Relaxed structures: P4/mmm BaNb4O6(001) on I-4 Ni3P(110)

3 cells of BaNb4O6(001) on 2 of Ni3P(110), with [100] along [001]; the film is strained by +3.3% and −0.3% in the plane and −0.9% along its normal. The learned potential PET-MAD placed the film on the substrate, for up to three pairs of terminations. DFT then relaxed up to 6 Å on each side of the interface, with the rest of the substrate held and the rest of the film rigid, and the same atoms of each slab alone.

The interface (6 Ba, 24 Nb, 48 Ni, 36 O and 16 P atoms), relaxed in r2SCAN+rVV10:
130
Lattice="4.317 0 0 0 12.5079 0 0 0 40.32" pbc="T T F"
Ni 3.353 5.364 6.61
Ni 1.195 11.618 6.61
Ni 0.021 2.955 6.655
Ni 2.179 9.209 6.655
P 1.187 4.735 6.782
P 3.345 10.989 6.782
Ni 3.261 0.662 6.891
Ni 1.103 6.916 6.891
P 1.118 1.201 7.205
P 3.276 7.455 7.205
Ni 2.256 3.033 7.685
Ni 0.097 9.287 7.685
Ni 4.301 4.324 8.738
Ni 2.167 5.586 8.679
Ni 2.142 10.578 8.738
Ni 0.008 11.839 8.679
Ni 4.306 1.933 9.042
Ni 2.148 8.187 9.042
Ni 2.145 0.707 9.17
Ni 4.303 6.961 9.17
Ni 2.201 3.341 10.07
Ni 0.042 9.594 10.07
P 0.994 5.221 10.402
P 3.153 11.475 10.402
P 1.157 1.642 10.932
P 3.316 7.896 10.932
Ni 3.159 5.622 10.98
Ni 1 11.876 10.98
Ni 4.296 3.453 11.298
Ni 2.137 9.707 11.298
Ni 3.338 1.045 11.357
Ni 1.18 7.299 11.357
Ni 2.151 2.835 12.673
Ni 1.188 5.219 12.671
Ni 4.309 9.091 12.671
Ni 3.331 11.476 12.679
Ni 0.995 0.674 13.036
Ni 3.154 6.925 13.039
P 3.332 4.641 13.085
P 1.159 10.903 13.092
P 3.176 1.08 13.607
P 1.012 7.335 13.606
Ni 0.046 2.955 13.985
Ni 2.201 9.21 13.952
Ni 0.04 5.608 14.837
Ni 2.178 11.871 14.854
Ni 2.171 4.371 14.971
Ni 4.313 10.622 14.979
Ni 2.077 1.996 15.22
Ni 4.232 8.256 15.238
Ni 4.311 0.678 15.418
Ni 2.157 6.967 15.408
Ni 2.26 9.732 16.315
Ni 0.148 3.49 16.394
P 3.203 5.352 16.698
P 1.025 11.586 16.734
P 3.268 1.744 17.003
P 1.104 8.011 17.024
Ni 0.996 5.777 17.334
Ni 3.127 12.08 17.381
Ni 1.083 1.245 17.547
Ni 2.266 3.569 17.48
Ni 3.214 7.427 17.545
Ni 0.036 9.826 17.484
Nb 0.603 3.522 19.421
Nb 0.788 11.793 19.434
O 0.793 1.409 19.542
O 2.913 3.534 19.513
O 0.77 5.576 19.537
Nb 0.811 7.658 19.545
O 2.96 11.819 19.517
O 2.984 7.636 19.572
O 0.738 9.748 19.565
Nb 0.768 1.419 21.584
O 2.925 1.411 21.573
Nb 2.916 3.491 21.595
Nb 0.775 5.552 21.606
O 2.928 5.572 21.611
Nb 2.934 7.661 21.616
O 2.936 9.75 21.613
Nb 0.778 9.761 21.618
Nb 2.936 11.836 21.573
Nb 0.765 3.487 23.592
Nb 0.773 7.661 23.6
Nb 0.771 11.839 23.593
O 0.767 1.407 23.695
O 2.921 3.486 23.695
O 0.764 5.575 23.707
O 2.927 7.657 23.715
O 0.77 9.751 23.72
O 2.927 11.844 23.689
Ba 2.926 1.409 25.661
O 0.768 3.494 25.662
Ba 2.926 5.578 25.661
O 0.768 7.663 25.662
Ba 2.926 9.747 25.661
O 0.768 11.832 25.662
O 0.768 1.409 27.616
O 2.927 3.493 27.627
O 0.768 5.578 27.616
O 2.927 7.662 27.627
O 0.768 9.747 27.616
O 2.927 11.832 27.627
Nb 0.768 3.493 27.723
Nb 0.768 7.663 27.723
Nb 0.768 11.832 27.723
Nb 0.77 1.413 29.715
O 2.926 1.407 29.739
Nb 2.918 3.491 29.715
Nb 0.77 5.582 29.715
O 2.926 5.576 29.739
Nb 2.918 7.66 29.715
O 2.926 9.746 29.739
Nb 0.77 9.752 29.715
Nb 2.918 11.829 29.715
Nb 0.768 3.494 31.734
Nb 0.768 7.663 31.734
Nb 0.768 11.832 31.734
O 0.765 1.408 31.84
O 2.925 3.495 31.834
O 0.765 5.577 31.84
O 2.925 7.664 31.834
O 0.765 9.746 31.84
O 2.925 11.834 31.834
Ba 2.927 1.41 33.62
Ba 2.927 5.579 33.62
Ba 2.927 9.749 33.62
O 0.765 3.493 33.752
O 0.765 7.662 33.752
O 0.765 11.831 33.752

The strained slab of P4/mmm BaNb4O6(001) alone (6 Ba, 24 Nb and 36 O atoms), relaxed in r2SCAN+rVV10:
66
Lattice="4.317 0 0 0 12.5079 0 0 0 28" pbc="T T F"
O 0.751 1.43 6.895
O 2.908 3.515 6.917
O 0.751 5.6 6.895
O 2.907 7.684 6.917
O 0.751 9.769 6.895
O 2.906 11.854 6.917
Nb 0.758 3.516 7.019
Nb 0.76 7.686 7.019
Nb 0.762 11.855 7.019
Nb 0.753 1.432 8.948
Nb 2.906 3.516 8.947
Nb 0.753 5.602 8.948
Nb 2.905 7.685 8.947
Nb 0.753 9.771 8.948
Nb 2.906 11.854 8.947
O 2.91 1.431 9.004
O 2.91 5.6 9.004
O 2.91 9.769 9.004
Nb 0.753 3.516 10.983
Nb 0.753 7.685 10.982
Nb 0.753 11.854 10.983
O 0.751 1.431 11.075
O 2.911 3.516 11.081
O 0.751 5.6 11.075
O 2.911 7.685 11.081
O 0.751 9.769 11.075
O 2.911 11.854 11.081
Ba 2.912 1.431 13.025
O 0.754 3.516 13.025
Ba 2.912 5.601 13.025
O 0.754 7.685 13.025
Ba 2.912 9.77 13.025
O 0.754 11.855 13.025
O 0.754 1.431 14.979
O 2.913 3.516 14.99
O 0.754 5.6 14.979
O 2.913 7.685 14.99
O 0.754 9.77 14.979
O 2.913 11.854 14.99
Nb 0.754 3.516 15.086
Nb 0.754 7.685 15.086
Nb 0.754 11.854 15.086
Nb 0.756 1.436 17.079
O 2.912 1.429 17.102
Nb 2.904 3.513 17.078
Nb 0.756 5.605 17.079
O 2.912 5.599 17.102
Nb 2.904 7.683 17.078
Nb 0.756 9.774 17.079
O 2.912 9.768 17.102
Nb 2.904 11.852 17.078
Nb 0.754 3.516 19.097
Nb 0.754 7.686 19.097
Nb 0.754 11.855 19.097
O 0.75 1.43 19.203
O 2.911 3.517 19.197
O 0.75 5.6 19.203
O 2.911 7.687 19.197
O 0.75 9.769 19.203
O 2.911 11.856 19.197
Ba 2.913 1.433 20.983
Ba 2.913 5.602 20.983
Ba 2.913 9.771 20.983
O 0.751 3.515 21.115
O 0.751 7.685 21.115
O 0.751 11.854 21.115

The interface (6 Ba, 24 Nb, 48 Ni, 36 O and 16 P atoms), relaxed in r2SCAN+rVV10:
130
Lattice="4.317 0 0 0 12.5079 0 0 0 40.96" pbc="T T F"
Ni 3.353 5.364 6.737
Ni 1.195 11.618 6.737
Ni 0.021 2.955 6.781
Ni 2.179 9.209 6.781
P 1.187 4.735 6.908
P 3.345 10.989 6.908
Ni 3.261 0.662 7.017
Ni 1.103 6.916 7.017
P 1.118 1.201 7.331
P 3.276 7.455 7.331
Ni 2.256 3.033 7.811
Ni 0.097 9.287 7.811
Ni 2.167 5.586 8.805
Ni 0.008 11.839 8.805
Ni 4.301 4.324 8.864
Ni 2.142 10.578 8.864
Ni 4.306 1.933 9.168
Ni 2.148 8.187 9.168
Ni 2.145 0.707 9.296
Ni 4.303 6.961 9.296
Ni 2.201 3.341 10.197
Ni 0.042 9.594 10.197
P 0.994 5.221 10.528
P 3.153 11.475 10.528
P 1.157 1.642 11.059
Ni 3.159 5.622 11.106
P 3.316 7.896 11.059
Ni 1 11.876 11.106
Ni 4.296 3.453 11.424
Ni 2.137 9.707 11.424
Ni 3.338 1.045 11.483
Ni 1.18 7.299 11.483
Ni 2.158 2.824 12.793
Ni 1.164 5.231 12.806
Ni 4.312 9.107 12.798
Ni 3.35 11.47 12.8
Ni 3.171 6.932 13.143
Ni 1.019 0.66 13.168
P 3.312 4.643 13.207
P 1.173 10.896 13.229
P 1.01 7.36 13.701
P 3.207 1.049 13.752
Ni 0.057 2.944 14.052
Ni 2.219 9.228 14.127
Ni 2.106 4.34 15.04
Ni 4.278 5.594 14.984
Ni 2.176 11.842 14.972
Ni 0.015 10.637 15.155
Ni 2.118 1.932 15.362
Ni 2.113 6.894 15.43
Ni 4.306 8.275 15.353
Ni 0.066 0.75 15.563
Ni 4.305 3.303 16.425
Ni 2.388 9.609 16.556
P 3.202 5.144 16.899
P 1.082 11.421 16.955
P 1.174 7.902 17.212
Ni 3.228 11.909 17.216
P 3.199 1.574 17.286
Ni 2.056 3.375 17.349
Ni 1.047 5.693 17.355
Ni 3.364 7.267 17.372
Ni 0.984 1.003 17.906
Ni 0.235 9.675 17.989
O 0.831 1.225 19.99
O 0.551 9.684 19.997
Ba 3.047 3.466 20.063
O 0.798 5.473 20.11
Ba 2.878 11.716 20.114
Ba 2.873 7.54 20.153
Nb 0.79 1.309 21.983
O 2.947 1.32 21.956
O 0.788 3.383 21.974
Nb 0.781 5.471 22.041
O 2.938 5.474 21.995
O 0.745 7.567 21.984
Nb 0.7 9.65 22.011
O 2.856 9.642 21.973
O 0.748 11.729 21.975
Nb 2.927 1.307 24.067
Nb 0.77 3.379 24.086
O 2.929 3.39 24.066
Nb 2.926 5.476 24.093
Nb 0.754 7.572 24.088
O 2.912 7.565 24.067
Nb 2.91 9.649 24.074
Nb 0.757 11.734 24.074
O 2.914 11.733 24.057
Nb 0.76 1.309 26.077
Nb 0.76 5.478 26.077
Nb 0.76 9.647 26.077
O 2.918 1.308 26.171
O 0.76 3.393 26.184
O 2.918 5.477 26.171
O 0.76 7.562 26.184
O 2.918 9.647 26.171
O 0.76 11.732 26.184
O 0.76 1.309 28.138
Ba 2.918 3.393 28.138
O 0.76 5.478 28.138
Ba 2.918 7.563 28.138
O 0.76 9.647 28.138
Ba 2.918 11.732 28.138
O 2.918 1.305 30.081
O 0.76 3.393 30.08
O 2.918 5.474 30.081
O 0.76 7.562 30.08
O 2.918 9.643 30.081
O 0.76 11.732 30.08
Nb 0.762 1.308 30.171
Nb 0.762 5.478 30.171
Nb 0.762 9.647 30.171
O 2.921 3.392 32.137
O 2.921 7.561 32.137
O 2.921 11.73 32.137
Nb 2.916 1.307 32.228
Nb 0.763 3.388 32.219
Nb 2.916 5.476 32.228
Nb 0.763 7.557 32.219
Nb 2.916 9.645 32.228
Nb 0.763 11.726 32.219
Nb 0.77 1.315 34.141
Nb 0.77 5.484 34.141
Nb 0.77 9.654 34.141
O 2.913 1.308 34.257
O 0.756 3.395 34.279
O 2.913 5.477 34.257
O 0.756 7.564 34.279
O 2.913 9.647 34.257
O 0.756 11.733 34.279

The strained slab of P4/mmm BaNb4O6(001) alone (6 Ba, 24 Nb and 36 O atoms), relaxed in r2SCAN+rVV10:
66
Lattice="4.317 0 0 0 12.5079 0 0 0 28" pbc="T T F"
O 0.8 1.315 6.873
O 0.8 5.485 6.873
O 0.8 9.654 6.873
Ba 2.96 3.399 7.037
Ba 2.96 7.568 7.037
Ba 2.96 11.738 7.037
O 2.959 1.314 8.796
O 0.802 3.399 8.802
O 2.959 5.484 8.796
O 0.802 7.569 8.802
O 2.959 9.653 8.796
O 0.802 11.738 8.802
Nb 0.802 1.314 8.886
Nb 0.802 5.484 8.886
Nb 0.802 9.653 8.886
Nb 2.961 1.315 10.923
Nb 0.802 3.398 10.924
O 2.96 3.399 10.905
Nb 2.961 5.484 10.923
Nb 0.802 7.568 10.924
O 2.96 7.569 10.905
Nb 2.961 9.653 10.923
Nb 0.802 11.737 10.924
O 2.96 11.738 10.905
Nb 0.802 1.315 12.915
Nb 0.802 5.484 12.915
Nb 0.802 9.654 12.915
O 2.96 1.314 13.009
O 0.802 3.399 13.022
O 2.96 5.484 13.009
O 0.802 7.569 13.022
O 2.96 9.653 13.009
O 0.802 11.738 13.022
O 0.802 1.315 14.976
Ba 2.96 3.4 14.975
O 0.802 5.484 14.976
Ba 2.96 7.569 14.975
O 0.802 9.654 14.976
Ba 2.96 11.738 14.975
O 2.96 1.311 16.918
O 0.802 3.399 16.917
O 2.96 5.48 16.918
O 0.802 7.569 16.917
O 2.96 9.65 16.918
O 0.802 11.738 16.917
Nb 0.804 1.315 17.008
Nb 0.804 5.484 17.008
Nb 0.804 9.653 17.008
O 2.963 3.398 18.975
O 2.963 7.567 18.975
O 2.963 11.737 18.975
Nb 2.958 1.313 19.066
Nb 0.805 3.394 19.057
Nb 2.958 5.482 19.066
Nb 0.805 7.563 19.057
Nb 2.958 9.652 19.066
Nb 0.805 11.733 19.057
Nb 0.812 1.321 20.979
Nb 0.812 5.49 20.979
Nb 0.812 9.66 20.979
O 2.955 1.314 21.094
O 0.798 3.401 21.116
O 2.955 5.484 21.094
O 0.798 7.57 21.116
O 2.955 9.653 21.094
O 0.798 11.74 21.116
